Relaxed structures: CaSiF6

In CaSiF6, every Ca atom was replaced by Mg, Zn or Cd. Each began in the structure of CaSiF6, and the atoms and the lattice relaxed within its symmetry.

CaSiF6 (Fm-3m), relaxed in AM05 (VASP):
{"group": "Fm-3m", "cell": {"a": 7.905}, "sites": [["Ca", "4a", 0, 0, 0], ["F", "24e", 0, 0, 0.2846], ["Si", "4b", 0, 0, 0.5]]}

CaSiF6 (Fm-3m), relaxed in r2SCAN+D4 (our DFT code):
{"group": "Fm-3m", "cell": {"a": 7.851}, "sites": [["Ca", "4a", 0, 0, 0], ["F", "24e", 0, 0, 0.2849], ["Si", "4b", 0, 0, 0.5]]}

CaSiF6 (Fm-3m), relaxed in SCAN+rVV10 (VASP):
{"group": "Fm-3m", "cell": {"a": 7.85}, "sites": [["Ca", "4a", 0, 0, 0], ["F", "24e", 0, 0, 0.2848], ["Si", "4b", 0, 0, 0.5]]}

MgSiF6 (Fm-3m), relaxed in SCAN+rVV10 (VASP):
{"group": "Fm-3m", "cell": {"a": 7.267}, "sites": [["F", "24e", 0, 0, 0.268], ["Mg", "4a", 0, 0, 0], ["Si", "4b", 0, 0, 0.5]]}

MgSiF6 (Fm-3m), relaxed in HSE06 (VASP):
{"group": "Fm-3m", "cell": {"a": 7.329}, "sites": [["F", "24e", 0, 0, 0.2697], ["Mg", "4a", 0, 0, 0], ["Si", "4b", 0, 0, 0.5]]}

ZnSiF6 (Fm-3m), unstable to distortion according to a learned potential, relaxed in r2SCAN (our DFT code):
{"group": "Fm-3m", "cell": {"a": 7.397}, "sites": [["F", "24e", 0, 0, 0.2717], ["Si", "4b", 0, 0, 0.5], ["Zn", "4a", 0, 0, 0]]}

ZnSiF6 (Fm-3m), unstable to distortion according to a learned potential, relaxed in PBEsol (our DFT code):
{"group": "Fm-3m", "cell": {"a": 7.419}, "sites": [["F", "24e", 0, 0, 0.2713], ["Si", "4b", 0, 0, 0.5], ["Zn", "4a", 0, 0, 0]]}

ZnSiF6 (Fm-3m), unstable to distortion according to a learned potential, relaxed in SCAN+rVV10 (VASP):
{"group": "Fm-3m", "cell": {"a": 7.372}, "sites": [["F", "24e", 0, 0, 0.271], ["Si", "4b", 0, 0, 0.5], ["Zn", "4a", 0, 0, 0]]}

ZnSiF6 (Fm-3m), unstable to distortion according to a learned potential, relaxed in HSE06 (VASP):
{"group": "Fm-3m", "cell": {"a": 7.444}, "sites": [["F", "24e", 0, 0, 0.273], ["Si", "4b", 0, 0, 0.5], ["Zn", "4a", 0, 0, 0]]}

ZnSiF6 (Fm-3m), unstable to distortion according to a learned potential, relaxed in LDA (SIESTA):
{"group": "Fm-3m", "cell": {"a": 7.327}, "sites": [["F", "24e", 0, 0, 0.27], ["Si", "4b", 0, 0, 0.5], ["Zn", "4a", 0, 0, 0]]}

CdSiF6 (Fm-3m), unstable to distortion according to a learned potential, relaxed in PBEsol (our DFT code):
{"group": "Fm-3m", "cell": {"a": 7.815}, "sites": [["Cd", "4a", 0, 0, 0], ["F", "24e", 0, 0, 0.2828], ["Si", "4b", 0, 0, 0.5]]}

CdSiF6 (Fm-3m), unstable to distortion according to a learned potential, relaxed in AM05 (VASP):
{"group": "Fm-3m", "cell": {"a": 7.853}, "sites": [["Cd", "4a", 0, 0, 0], ["F", "24e", 0, 0, 0.2832], ["Si", "4b", 0, 0, 0.5]]}

CdSiF6 (Fm-3m), unstable to distortion according to a learned potential, relaxed in r2SCAN+D4 (our DFT code):
{"group": "Fm-3m", "cell": {"a": 7.791}, "sites": [["Cd", "4a", 0, 0, 0], ["F", "24e", 0, 0, 0.2833], ["Si", "4b", 0, 0, 0.5]]}

CdSiF6 (Fm-3m), unstable to distortion according to a learned potential, relaxed in SCAN+rVV10 (VASP):
{"group": "Fm-3m", "cell": {"a": 7.787}, "sites": [["Cd", "4a", 0, 0, 0], ["F", "24e", 0, 0, 0.283], ["Si", "4b", 0, 0, 0.5]]}

CdSiF6 (Fm-3m), unstable to distortion according to a learned potential, relaxed in HSE06 (VASP):
{"group": "Fm-3m", "cell": {"a": 7.846}, "sites": [["Cd", "4a", 0, 0, 0], ["F", "24e", 0, 0, 0.2844], ["Si", "4b", 0, 0, 0.5]]}

CdSiF6 (Fm-3m), unstable to distortion according to a learned potential, relaxed in LDA (SIESTA):
{"group": "Fm-3m", "cell": {"a": 7.718}, "sites": [["Cd", "4a", 0, 0, 0], ["F", "24e", 0, 0, 0.2813], ["Si", "4b", 0, 0, 0.5]]}
